Relaxed structures from a DFT study of the coincidence interface of Al-terminated θ-CuAl2(001) with N-terminated WC-type TaN(0001)

They can include metastable forms and reference structures, such as a clean host or a free molecule. Learned potentials proposed many of the starting structures, and made any amorphous part.

A periodic cell (Al70Cu35N60Ta45), relaxed in r2SCAN with the first 48 atoms held:
210
Lattice="6.0007 6.0007 0 -12.0015 6.0007 0 1.5466 -1.2578 23.6513" pbc="T T T"
Al -8.075 5.602 0.441
Al -1.451 0.997 0.473
Al -2.294 3.873 0.487
Al 1.598 7.715 0.483
Al -3.997 9.331 0.515
Al -6.825 10.152 0.462
Al 1.627 1.814 0.561
Al 0.845 4.564 0.599
Cu -5.981 7.374 0.611
Al -0.715 9.26 0.894
Cu -3.843 5.904 1.234
Al -1.352 6.653 1.285
Al -6.105 5.568 2.237
Al -7.892 7.924 2.163
Cu -2.652 1.959 2.323
Cu -5.018 10.538 2.429
Cu 1.978 3.51 2.488
Cu -4.352 3.866 2.459
Ta -8.828 6.54 21.648
Ta 0.406 1.334 21.708
Ta -2.414 2.139 21.735
Ta 2.379 3.336 21.67
Ta -8.042 3.743 21.733
Ta -0.398 4.147 21.747
Ta 4.409 5.306 21.736
Ta -6.038 5.78 21.713
Ta 1.585 6.112 21.748
Ta -4.007 7.711 21.697
Ta -4.772 10.523 21.712
Ta -5.202 2.934 21.753
Ta -3.206 4.921 21.804
Ta -1.187 6.921 21.784
Ta -6.847 8.548 21.754
N -5.625 7.399 23.035
N 1.612 0.13 23.076
N -3.982 1.686 23.113
N 3.502 2.132 23.057
N 0.813 2.938 23.099
N -1.954 3.702 23.092
N 5.672 4.163 23.14
N -4.922 4.561 23.06
N 2.797 4.888 23.139
N -7.68 5.395 23.078
N 0.007 5.747 23.089
N -2.795 6.582 23.094
N -3.623 9.255 23.118
N -1.195 0.928 23.152
N -0.79 8.56 23.308
Cu -0.266 2.593 2.356
Cu 0.588 7.699 2.726
Cu 4.336 4.383 2.813
Cu -1.965 4.681 2.784
Cu -8.522 5.166 2.819
Cu -5.382 7.987 2.851
Al -10.359 6.827 3.137
Al 2.3 5.919 3.491
Al -3.907 6.038 3.822
Al -3.261 8.94 3.777
Al -1.057 0.687 3.866
Al 0.167 4.279 4.241
Al -1.289 6.94 4.16
Al -3.091 2.741 4.444
Al -5.937 3.794 4.358
Al -7.163 6.738 4.418
Al 3.106 2.745 4.53
Al -5.965 9.888 4.541
Cu 0.809 1.919 5.158
Cu -8.09 4.617 5.242
Cu -2.115 4.846 5.245
Cu 3.915 4.867 5.311
Cu 0.853 7.581 5.264
Cu -5.075 7.707 5.303
Al -9.23 6.712 6.376
Al -1.161 2.741 6.492
Al 5.931 5.787 6.521
Al -3.093 6.803 6.518
Al 2.91 6.777 6.546
Al -4.136 9.804 6.51
Al -4.229 3.802 6.596
Al -6.075 5.675 6.617
Al -1.173 8.674 6.587
Al 1.8 3.849 6.684
Al -0.096 5.704 6.667
Al -7.247 8.66 6.663
Cu -2.159 4.769 7.646
Cu 0.85 1.757 7.705
Cu -8.176 4.793 7.651
Cu -5.119 7.791 7.687
Cu 3.903 4.776 7.775
Cu 0.865 7.726 7.768
Al -3.039 2.755 8.767
Al -4.206 5.696 8.848
Al -10.182 5.829 8.848
Al -1.169 0.823 8.865
Al -0.149 3.682 8.923
Al -6.162 3.825 8.886
Al -1.27 6.791 8.896
Al -7.18 6.856 8.886
Al -3.129 8.809 8.883
Al -6.181 9.796 8.922
Al 2.839 2.755 9.001
Al 1.921 5.566 8.962
Cu -2.124 4.733 10.097
Cu -8.192 4.824 10.098
Cu -5.08 7.834 10.125
Al 0.964 7.689 10.242
Al 4.172 5.221 11.024
Al 0.405 1.529 11.059
Cu -2.269 1.956 11.06
Al -4.978 10.641 11.095
Al -6.129 5.812 11.206
Al -3.31 6.556 11.219
Al -8.873 6.918 11.151
Cu -6.6 3.246 11.319
Cu -7.029 8.753 11.285
Cu 2.349 3.321 11.393
Al -4.065 3.874 11.354
Cu -0.232 3.982 11.422
Cu 1.763 5.833 11.442
Cu -0.877 6.591 11.427
Cu -3.179 9.018 11.42
Al -0.061 -0.219 13.325
Al -9.222 4.926 13.305
Al -5.2 8.951 13.295
Al 1.961 1.751 13.392
Al -0.903 2.594 13.362
Al 3.969 3.732 13.354
Al 1.195 4.504 13.396
Al -1.561 5.245 13.376
Al 3.127 6.595 13.363
Al -7.216 6.96 13.353
Al 0.479 7.289 13.365
Al -2.272 8.024 13.355
Al -6.347 4.15 13.475
Al -4.425 6.054 13.481
N 1.58 0.126 14.431
N -1.226 0.942 14.421
N 5.593 4.14 14.424
N -7.634 5.326 14.42
N -5.597 7.359 14.411
N 3.595 2.124 14.455
N 0.792 2.914 14.481
N -1.954 3.751 14.519
N 2.808 4.913 14.474
N 0.007 5.715 14.508
N -2.789 6.514 14.47
N 1.972 7.669 14.511
N -0.785 8.512 14.47
N -3.608 9.331 14.462
N -4.866 4.583 14.554
Ta 0.378 1.332 15.919
Ta -2.431 2.149 15.889
Ta -5.192 2.929 15.906
Ta 2.396 3.325 15.932
Ta -8.018 3.727 15.921
Ta -0.402 4.127 15.95
Ta -3.209 4.914 15.909
Ta 4.388 5.338 15.918
Ta -6.024 5.746 15.938
Ta 1.595 6.121 15.946
Ta -8.818 6.528 15.91
Ta -1.201 6.923 15.947
Ta -4.005 7.74 15.919
Ta -6.806 8.541 15.91
Ta -4.815 10.536 15.906
N 1.583 0.13 17.346
N 3.593 2.132 17.348
N -1.22 0.938 17.355
N -4.013 1.736 17.364
N 0.788 2.927 17.366
N -2.017 3.735 17.367
N 5.59 4.136 17.351
N -4.815 4.536 17.363
N 2.797 4.933 17.367
N -7.62 5.329 17.357
N -0.014 5.738 17.389
N -2.811 6.529 17.37
N -5.61 7.344 17.359
N -0.808 8.535 17.368
N -3.612 9.334 17.354
Ta 0.385 1.329 18.81
Ta -2.412 2.133 18.825
Ta -5.21 2.933 18.834
Ta 2.391 3.332 18.809
Ta -8.005 3.725 18.822
Ta -0.413 4.132 18.837
Ta -3.21 4.93 18.842
Ta 4.394 5.334 18.82
Ta -6.009 5.732 18.821
Ta 1.592 6.135 18.837
Ta -8.811 6.529 18.796
Ta -1.207 6.931 18.846
Ta -4.005 7.725 18.818
Ta -6.808 8.534 18.815
Ta -4.81 10.528 18.81
N 1.579 0.133 20.224
N -1.213 0.931 20.247
N 3.587 2.14 20.221
N 0.784 2.929 20.236
N 2.799 4.938 20.248
N -7.616 5.333 20.235
N -5.625 7.348 20.236
N -3.607 9.33 20.24
N -4.014 1.74 20.269
N -2.019 3.737 20.276
N 5.592 4.134 20.251
N -4.814 4.536 20.275
N -0.012 5.74 20.273
N -2.801 6.518 20.276
N -0.808 8.539 20.272

A periodic cell (Al70Cu35N60Ta45), relaxed in r2SCAN with the first 48 atoms held:
210
Lattice="6.0007 6.0007 0 -12.0015 6.0007 0 1.5466 -1.2578 23.6513" pbc="T T T"
Al -8.075 5.602 0.441
Al -1.451 0.997 0.473
Al -2.294 3.873 0.487
Al 1.598 7.715 0.483
Al -3.997 9.331 0.515
Al -6.825 10.152 0.462
Al 1.627 1.814 0.561
Al 0.845 4.564 0.599
Cu -5.981 7.374 0.611
Al -0.715 9.26 0.894
Cu -3.843 5.904 1.234
Al -1.352 6.653 1.285
Al -6.105 5.568 2.237
Al -7.892 7.924 2.163
Cu -2.652 1.959 2.323
Cu -5.018 10.538 2.429
Cu 1.978 3.51 2.488
Cu -4.352 3.866 2.459
Ta -8.828 6.54 21.648
Ta 0.406 1.334 21.708
Ta -2.414 2.139 21.735
Ta 2.379 3.336 21.67
Ta -8.042 3.743 21.733
Ta -0.398 4.147 21.747
Ta 4.409 5.306 21.736
Ta -6.038 5.78 21.713
Ta 1.585 6.112 21.748
Ta -4.007 7.711 21.697
Ta -4.772 10.523 21.712
Ta -5.202 2.934 21.753
Ta -3.206 4.921 21.804
Ta -1.187 6.921 21.784
Ta -6.847 8.548 21.754
N -5.625 7.399 23.035
N 1.612 0.13 23.076
N -3.982 1.686 23.113
N 3.502 2.132 23.057
N 0.813 2.938 23.099
N -1.954 3.702 23.092
N 5.672 4.163 23.14
N -4.922 4.561 23.06
N 2.797 4.888 23.139
N -7.68 5.395 23.078
N 0.007 5.747 23.089
N -2.795 6.582 23.094
N -3.623 9.255 23.118
N -1.195 0.928 23.152
N -0.79 8.56 23.308
Cu -0.265 2.602 2.364
Cu 0.578 7.702 2.718
Cu 4.333 4.388 2.807
Cu -1.974 4.689 2.779
Cu -8.518 5.157 2.818
Cu -5.387 7.988 2.849
Al -10.349 6.825 3.126
Al 2.299 5.931 3.496
Al -3.92 6.035 3.823
Al -3.276 8.94 3.78
Al -1.058 0.688 3.851
Al 0.157 4.316 4.224
Al -1.298 6.95 4.152
Al -5.97 3.788 4.334
Al -3.094 2.744 4.44
Al -7.168 6.739 4.41
Al 3.116 2.754 4.521
Al -5.974 9.893 4.533
Cu 0.801 1.951 5.112
Cu -8.108 4.623 5.239
Cu -2.125 4.861 5.238
Cu 3.912 4.877 5.305
Cu 0.842 7.595 5.259
Cu -5.086 7.708 5.297
Al -9.244 6.722 6.342
Al -1.166 2.763 6.469
Al 5.914 5.808 6.51
Al -3.101 6.82 6.513
Al 2.902 6.794 6.521
Al -4.159 9.807 6.514
Al -4.255 3.817 6.561
Al 1.786 3.907 6.64
Al -6.098 5.68 6.611
Al -7.238 8.667 6.645
Al -1.184 8.68 6.587
Al -0.112 5.722 6.668
Cu 0.839 1.795 7.649
Cu -8.205 4.803 7.643
Cu -2.171 4.778 7.634
Cu -5.134 7.792 7.681
Cu 3.901 4.813 7.77
Cu 0.842 7.734 7.776
Al -3.068 2.75 8.685
Al 2.891 2.684 8.817
Al -4.219 5.712 8.803
Al -10.213 5.855 8.801
Al -1.087 0.843 8.919
Al -0.133 3.679 8.947
Al -6.217 3.829 8.879
Al -7.18 6.834 8.901
Al -1.267 6.788 8.92
Al -3.151 8.792 8.884
Al -6.204 9.8 8.922
Al 1.943 5.62 8.984
Cu -2.132 4.712 10.084
Cu -8.275 4.813 10.089
Cu -5.123 7.828 10.117
Al 0.932 7.757 10.295
Cu -4.376 4.031 10.772
Al -2.245 2.234 11.111
Al 4.288 5.31 11.094
Al -8.94 6.886 11.133
Al -4.947 10.683 11.072
Al 2.144 3.425 11.203
Al -6.157 5.761 11.21
Al -3.366 6.493 11.219
Cu 0.348 1.241 11.304
Cu -6.766 3.211 11.325
Cu -7.056 8.783 11.287
Cu -0.906 6.578 11.436
Cu -3.269 8.975 11.419
Cu -0.293 3.972 11.461
Cu 1.816 5.911 11.468
Al -9.208 4.905 13.309
Al -7.227 6.963 13.331
Al -2.262 8.01 13.335
Al -5.197 8.943 13.286
Al -0.058 -0.235 13.352
Al 1.957 1.735 13.377
Al -0.854 2.588 13.414
Al 3.974 3.732 13.357
Al 1.176 4.541 13.43
Al -1.571 5.242 13.39
Al 3.139 6.589 13.408
Al 0.482 7.297 13.367
Al -6.341 4.142 13.457
Al -4.428 6.063 13.484
N 1.585 0.121 14.431
N -1.219 0.94 14.443
N 3.589 2.126 14.449
N 5.598 4.136 14.43
N -7.633 5.324 14.419
N -5.603 7.361 14.407
N 0.804 2.915 14.481
N -1.948 3.748 14.533
N -4.863 4.58 14.54
N 2.808 4.908 14.481
N 0.008 5.719 14.517
N -2.784 6.515 14.477
N 1.975 7.67 14.523
N -0.781 8.507 14.471
N -3.605 9.326 14.462
Ta 0.384 1.329 15.927
Ta -2.428 2.149 15.902
Ta -5.189 2.929 15.906
Ta 2.399 3.323 15.937
Ta -8.014 3.725 15.918
Ta -3.207 4.913 15.91
Ta 4.391 5.334 15.927
Ta -6.023 5.743 15.93
Ta -8.815 6.526 15.908
Ta -4.003 7.738 15.918
Ta -6.805 8.538 15.908
Ta -4.81 10.531 15.908
Ta -0.4 4.128 15.96
Ta 1.597 6.122 15.956
Ta -1.199 6.924 15.951
N 1.586 0.128 17.348
N 3.595 2.13 17.348
N -1.218 0.936 17.362
N -4.011 1.736 17.37
N 0.791 2.925 17.371
N -2.015 3.735 17.372
N 5.592 4.133 17.352
N -4.813 4.536 17.361
N 2.799 4.931 17.372
N -7.618 5.328 17.354
N -0.013 5.738 17.395
N -2.81 6.528 17.371
N -5.609 7.342 17.356
N -0.805 8.535 17.37
N -3.609 9.332 17.353
Ta 0.387 1.328 18.814
Ta -2.41 2.132 18.829
Ta -5.209 2.933 18.835
Ta 2.393 3.331 18.812
Ta -8.003 3.724 18.821
Ta -0.412 4.132 18.841
Ta -3.21 4.93 18.843
Ta 4.396 5.332 18.824
Ta -6.008 5.731 18.819
Ta 1.593 6.134 18.841
Ta -8.809 6.527 18.796
Ta -1.206 6.932 18.848
Ta -4.004 7.724 18.818
Ta -6.806 8.533 18.815
Ta -4.808 10.527 18.811
N 1.58 0.132 20.225
N -1.212 0.93 20.249
N 3.589 2.139 20.222
N 0.785 2.929 20.237
N 2.8 4.938 20.249
N -7.615 5.333 20.235
N -5.625 7.347 20.235
N -3.606 9.33 20.24
N -4.014 1.74 20.271
N -2.018 3.737 20.277
N 5.593 4.133 20.251
N -4.814 4.537 20.275
N -0.011 5.74 20.275
N -2.801 6.518 20.276
N -0.808 8.539 20.272

A periodic cell (Al70Cu35N60Ta45), relaxed in r2SCAN with the first 48 atoms held:
210
Lattice="6.0007 6.0007 0 -12.0015 6.0007 0 1.5466 -1.2578 23.6513" pbc="T T T"
Al -8.075 5.602 0.441
Al -1.451 0.997 0.473
Al -2.294 3.873 0.487
Al 1.598 7.715 0.483
Al -3.997 9.331 0.515
Al -6.825 10.152 0.462
Al 1.627 1.814 0.561
Al 0.845 4.564 0.599
Cu -5.981 7.374 0.611
Al -0.715 9.26 0.894
Cu -3.843 5.904 1.234
Al -1.352 6.653 1.285
Al -6.105 5.568 2.237
Al -7.892 7.924 2.163
Cu -2.652 1.959 2.323
Cu -5.018 10.538 2.429
Cu 1.978 3.51 2.488
Cu -4.352 3.866 2.459
Ta -8.828 6.54 21.648
Ta 0.406 1.334 21.708
Ta -2.414 2.139 21.735
Ta 2.379 3.336 21.67
Ta -8.042 3.743 21.733
Ta -0.398 4.147 21.747
Ta 4.409 5.306 21.736
Ta -6.038 5.78 21.713
Ta 1.585 6.112 21.748
Ta -4.007 7.711 21.697
Ta -4.772 10.523 21.712
Ta -5.202 2.934 21.753
Ta -3.206 4.921 21.804
Ta -1.187 6.921 21.784
Ta -6.847 8.548 21.754
N -5.625 7.399 23.035
N 1.612 0.13 23.076
N -3.982 1.686 23.113
N 3.502 2.132 23.057
N 0.813 2.938 23.099
N -1.954 3.702 23.092
N 5.672 4.163 23.14
N -4.922 4.561 23.06
N 2.797 4.888 23.139
N -7.68 5.395 23.078
N 0.007 5.747 23.089
N -2.795 6.582 23.094
N -3.623 9.255 23.118
N -1.195 0.928 23.152
N -0.79 8.56 23.308
Cu -0.27 2.599 2.349
Cu 0.573 7.702 2.719
Cu 4.333 4.392 2.817
Cu -1.975 4.69 2.78
Cu -8.525 5.157 2.82
Cu -5.402 7.99 2.86
Al -10.366 6.827 3.14
Al 2.288 5.922 3.502
Al -3.928 6.038 3.827
Al -3.284 8.938 3.788
Al -1.077 0.71 3.9
Al 0.152 4.279 4.241
Al -1.306 6.94 4.152
Al -5.999 3.78 4.323
Al -3.114 2.736 4.438
Al -7.187 6.737 4.418
Al 3.099 2.742 4.539
Al -5.969 9.907 4.543
Cu 0.799 1.915 5.168
Cu -2.142 4.85 5.237
Cu -8.128 4.625 5.25
Cu 3.906 4.866 5.321
Cu 0.825 7.59 5.261
Cu -5.102 7.709 5.306
Al -9.249 6.726 6.417
Al -1.187 2.744 6.471
Al -4.278 3.817 6.544
Al -3.117 6.814 6.515
Al 2.874 6.775 6.519
Al -4.164 9.793 6.541
Al -6.116 5.676 6.615
Al 5.913 5.763 6.573
Al -1.205 8.675 6.584
Al 1.762 3.871 6.669
Al -0.126 5.71 6.664
Al -7.24 8.684 6.68
Cu -2.189 4.775 7.635
Cu 0.799 1.756 7.717
Cu -8.211 4.792 7.659
Cu -5.149 7.782 7.691
Cu 3.882 4.781 7.795
Cu 0.815 7.727 7.772
Al -3.137 2.789 8.693
Al -1.253 0.873 8.848
Al 2.872 2.644 8.832
Al -4.237 5.694 8.81
Al -0.162 3.701 8.922
Al -6.233 3.818 8.885
Al -10.237 5.797 8.9
Al -7.194 6.816 8.907
Al -1.284 6.766 8.922
Al -3.169 8.783 8.908
Al 1.912 5.612 8.984
Al -6.17 9.814 9.022
Cu -2.154 4.69 10.106
Cu -8.268 4.79 10.108
Cu -5.143 7.785 10.117
Al 0.887 7.746 10.295
Cu -4.411 4.019 10.797
Al 0.39 1.387 11.077
Al -2.391 2.205 11.133
Al 4.373 5.286 11.082
Al 2.251 3.482 11.226
Al -6.166 5.746 11.217
Al -3.354 6.513 11.213
Al -8.901 6.865 11.155
Cu -4.994 10.767 11.169
Cu -6.823 3.18 11.34
Cu -7.056 8.753 11.297
Cu -0.276 3.921 11.44
Cu -0.9 6.531 11.434
Cu -3.358 8.993 11.424
Cu 1.862 5.941 11.466
Al -0.03 -0.237 13.327
Al -9.226 4.911 13.264
Al -7.22 6.961 13.343
Al -2.278 8.027 13.331
Al -5.203 8.962 13.252
Al 1.97 1.749 13.396
Al -0.853 2.58 13.417
Al 3.984 3.732 13.374
Al 1.181 4.541 13.42
Al -1.574 5.242 13.392
Al 3.152 6.578 13.42
Al 0.485 7.295 13.361
Al -6.342 4.143 13.455
Al -4.43 6.065 13.477
N 1.589 0.126 14.43
N -1.211 0.936 14.443
N 5.602 4.138 14.426
N -7.638 5.323 14.411
N -5.599 7.365 14.402
N -3.599 9.327 14.449
N 3.595 2.127 14.458
N 0.807 2.92 14.488
N -1.945 3.746 14.528
N -4.862 4.58 14.538
N 2.813 4.909 14.484
N 0.011 5.717 14.51
N -2.784 6.515 14.47
N 1.978 7.668 14.523
N -0.779 8.504 14.466
Ta 0.387 1.329 15.928
Ta -2.426 2.149 15.902
Ta -5.188 2.929 15.904
Ta 2.402 3.324 15.94
Ta -8.012 3.726 15.912
Ta -3.206 4.914 15.907
Ta 4.397 5.335 15.927
Ta -6.021 5.743 15.927
Ta -8.813 6.525 15.907
Ta -1.198 6.925 15.946
Ta -4.001 7.739 15.911
Ta -6.8 8.538 15.908
Ta -4.805 10.531 15.9
Ta -0.398 4.128 15.958
Ta 1.599 6.122 15.955
N 1.589 0.127 17.346
N 3.598 2.13 17.349
N -3.607 9.332 17.349
N -1.215 0.937 17.362
N -4.01 1.736 17.369
N 0.792 2.926 17.372
N -2.014 3.735 17.371
N 5.596 4.134 17.35
N -4.812 4.536 17.359
N 2.802 4.933 17.373
N -7.616 5.327 17.352
N -0.012 5.739 17.393
N -2.809 6.528 17.368
N -5.606 7.342 17.353
N -0.804 8.534 17.367
Ta 0.388 1.328 18.813
Ta -2.409 2.133 18.829
Ta -5.208 2.933 18.834
Ta 2.395 3.331 18.813
Ta -8.002 3.724 18.819
Ta -0.411 4.133 18.84
Ta -3.209 4.93 18.841
Ta 4.398 5.333 18.824
Ta -6.006 5.731 18.817
Ta 1.594 6.135 18.84
Ta -8.808 6.527 18.795
Ta -1.206 6.932 18.846
Ta -4.003 7.725 18.815
Ta -6.804 8.533 18.814
Ta -4.806 10.526 18.809
N 1.581 0.132 20.224
N -1.211 0.931 20.249
N 3.59 2.139 20.222
N 0.786 2.929 20.237
N 2.801 4.938 20.249
N -7.615 5.332 20.234
N -5.624 7.347 20.235
N -3.605 9.329 20.239
N -4.013 1.74 20.27
N -2.018 3.737 20.277
N 5.594 4.133 20.251
N -4.813 4.537 20.274
N -0.011 5.741 20.274
N -2.801 6.518 20.275
N -0.807 8.539 20.271

A periodic cell (Al70Cu35N60Ta45), relaxed in r2SCAN with the first 48 atoms held:
210
Lattice="6.0007 6.0007 0 -12.0015 6.0007 0 1.5466 -1.2578 23.6513" pbc="T T T"
Al -8.075 5.602 0.441
Al -1.451 0.997 0.473
Al -2.294 3.873 0.487
Al 1.598 7.715 0.483
Al -3.997 9.331 0.515
Al -6.825 10.152 0.462
Al 1.627 1.814 0.561
Al 0.845 4.564 0.599
Cu -5.981 7.374 0.611
Al -0.715 9.26 0.894
Cu -3.843 5.904 1.234
Al -1.352 6.653 1.285
Al -6.105 5.568 2.237
Al -7.892 7.924 2.163
Cu -2.652 1.959 2.323
Cu -5.018 10.538 2.429
Cu 1.978 3.51 2.488
Cu -4.352 3.866 2.459
Ta -8.828 6.54 21.648
Ta 0.406 1.334 21.708
Ta -2.414 2.139 21.735
Ta 2.379 3.336 21.67
Ta -8.042 3.743 21.733
Ta -0.398 4.147 21.747
Ta 4.409 5.306 21.736
Ta -6.038 5.78 21.713
Ta 1.585 6.112 21.748
Ta -4.007 7.711 21.697
Ta -4.772 10.523 21.712
Ta -5.202 2.934 21.753
Ta -3.206 4.921 21.804
Ta -1.187 6.921 21.784
Ta -6.847 8.548 21.754
N -5.625 7.399 23.035
N 1.612 0.13 23.076
N -3.982 1.686 23.113
N 3.502 2.132 23.057
N 0.813 2.938 23.099
N -1.954 3.702 23.092
N 5.672 4.163 23.14
N -4.922 4.561 23.06
N 2.797 4.888 23.139
N -7.68 5.395 23.078
N 0.007 5.747 23.089
N -2.795 6.582 23.094
N -3.623 9.255 23.118
N -1.195 0.928 23.152
N -0.79 8.56 23.308
Cu -0.269 2.604 2.359
Cu 0.562 7.708 2.717
Cu 4.327 4.394 2.806
Cu -1.982 4.695 2.78
Cu -8.523 5.151 2.821
Cu -5.408 7.987 2.863
Al -10.363 6.824 3.13
Al 2.279 5.93 3.48
Al -3.935 6.044 3.828
Al -3.298 8.94 3.791
Al -1.084 0.708 3.881
Al 0.141 4.308 4.228
Al -1.317 6.952 4.15
Al -6.008 3.796 4.326
Al -3.12 2.746 4.437
Al -7.19 6.729 4.42
Al 3.097 2.74 4.53
Al -5.99 9.895 4.537
Cu 0.783 1.936 5.133
Cu -2.153 4.865 5.235
Cu -8.141 4.624 5.255
Cu 3.888 4.873 5.3
Cu 0.811 7.612 5.26
Cu -5.115 7.709 5.313
Al -9.279 6.715 6.373
Al -1.196 2.757 6.459
Al 5.894 5.791 6.529
Al -3.128 6.823 6.519
Al 2.864 6.787 6.51
Al -4.184 9.808 6.535
Al -4.292 3.834 6.552
Al 1.749 3.889 6.647
Al -6.144 5.693 6.647
Al -1.212 8.687 6.598
Al -0.136 5.727 6.66
Al -7.273 8.658 6.669
Cu -2.195 4.781 7.633
Cu 0.787 1.777 7.677
Cu -8.231 4.807 7.672
Cu -5.173 7.795 7.701
Cu 3.863 4.793 7.759
Cu 0.813 7.738 7.773
Al -3.114 2.77 8.679
Al 2.842 2.662 8.833
Al -4.245 5.711 8.804
Al -1.221 0.848 8.861
Al -0.162 3.699 8.915
Al -6.248 3.836 8.892
Al -10.18 5.903 8.883
Al -1.292 6.781 8.92
Al -3.176 8.8 8.887
Al -6.221 9.813 8.932
Al 1.911 5.609 8.981
Al -7.24 6.834 8.975
Cu -2.142 4.691 10.093
Cu -8.291 4.79 10.147
Cu -5.132 7.82 10.129
Al 0.899 7.742 10.287
Cu -4.404 4.02 10.756
Al 0.43 1.407 11.071
Al -2.373 2.235 11.132
Al 4.329 5.304 11.098
Al -4.896 10.61 11.082
Al 2.303 3.433 11.245
Al -6.183 5.762 11.223
Al -3.384 6.447 11.226
Cu -9.007 6.853 11.236
Cu -6.765 3.197 11.345
Cu -7.053 8.765 11.302
Cu -0.251 3.943 11.432
Cu -0.924 6.564 11.434
Cu -3.24 8.896 11.406
Cu 1.833 5.914 11.462
Al -0.04 -0.229 13.337
Al -9.199 4.915 13.267
Al -7.234 6.973 13.309
Al -5.193 8.939 13.29
Al 1.995 1.734 13.368
Al -0.849 2.583 13.412
Al 3.996 3.737 13.381
Al 1.196 4.53 13.419
Al -1.567 5.24 13.388
Al 3.15 6.584 13.412
Al 0.489 7.289 13.359
Al -2.265 8.009 13.351
Al -6.338 4.147 13.464
Al -4.432 6.064 13.49
N 1.593 0.122 14.422
N -1.21 0.939 14.443
N 5.608 4.14 14.434
N -7.633 5.326 14.41
N -5.6 7.359 14.413
N -3.596 9.328 14.449
N 3.601 2.127 14.456
N 0.814 2.913 14.478
N -1.942 3.746 14.527
N -4.858 4.578 14.542
N 2.818 4.912 14.487
N 0.016 5.715 14.51
N -2.781 6.512 14.48
N 1.98 7.668 14.521
N -0.774 8.505 14.47
Ta 0.391 1.33 15.924
Ta -2.423 2.149 15.9
Ta -5.185 2.928 15.906
Ta 2.405 3.323 15.938
Ta -8.011 3.726 15.914
Ta -3.203 4.913 15.91
Ta 4.399 5.336 15.928
Ta -6.019 5.743 15.929
Ta -8.81 6.525 15.904
Ta -1.194 6.923 15.95
Ta -3.998 7.738 15.917
Ta -6.798 8.537 15.91
Ta -4.802 10.532 15.903
Ta -0.394 4.127 15.956
Ta 1.602 6.121 15.954
N 1.591 0.128 17.346
N 3.599 2.13 17.348
N -1.212 0.937 17.361
N -4.008 1.736 17.369
N 0.795 2.926 17.369
N -2.011 3.735 17.37
N 5.598 4.134 17.352
N -4.81 4.535 17.361
N 2.804 4.932 17.372
N -7.615 5.327 17.352
N -0.009 5.737 17.394
N -2.807 6.528 17.371
N -5.604 7.342 17.356
N -0.802 8.534 17.368
N -3.605 9.333 17.352
Ta 0.39 1.328 18.812
Ta -2.407 2.132 18.828
Ta -5.207 2.933 18.835
Ta 2.396 3.331 18.812
Ta -8.001 3.724 18.82
Ta -0.409 4.132 18.84
Ta -3.207 4.93 18.842
Ta 4.399 5.333 18.824
Ta -6.005 5.731 18.818
Ta 1.596 6.134 18.84
Ta -8.807 6.527 18.794
Ta -1.204 6.931 18.847
Ta -4.002 7.724 18.817
Ta -6.803 8.533 18.815
Ta -4.805 10.527 18.81
N 1.581 0.132 20.224
N -1.21 0.931 20.248
N 3.59 2.139 20.222
N 0.787 2.929 20.236
N 2.802 4.938 20.249
N -7.614 5.333 20.234
N -5.623 7.347 20.235
N -3.605 9.33 20.24
N -4.012 1.74 20.27
N -2.017 3.737 20.277
N 5.595 4.133 20.251
N -4.812 4.537 20.275
N -0.01 5.74 20.274
N -2.8 6.518 20.276
N -0.806 8.539 20.272
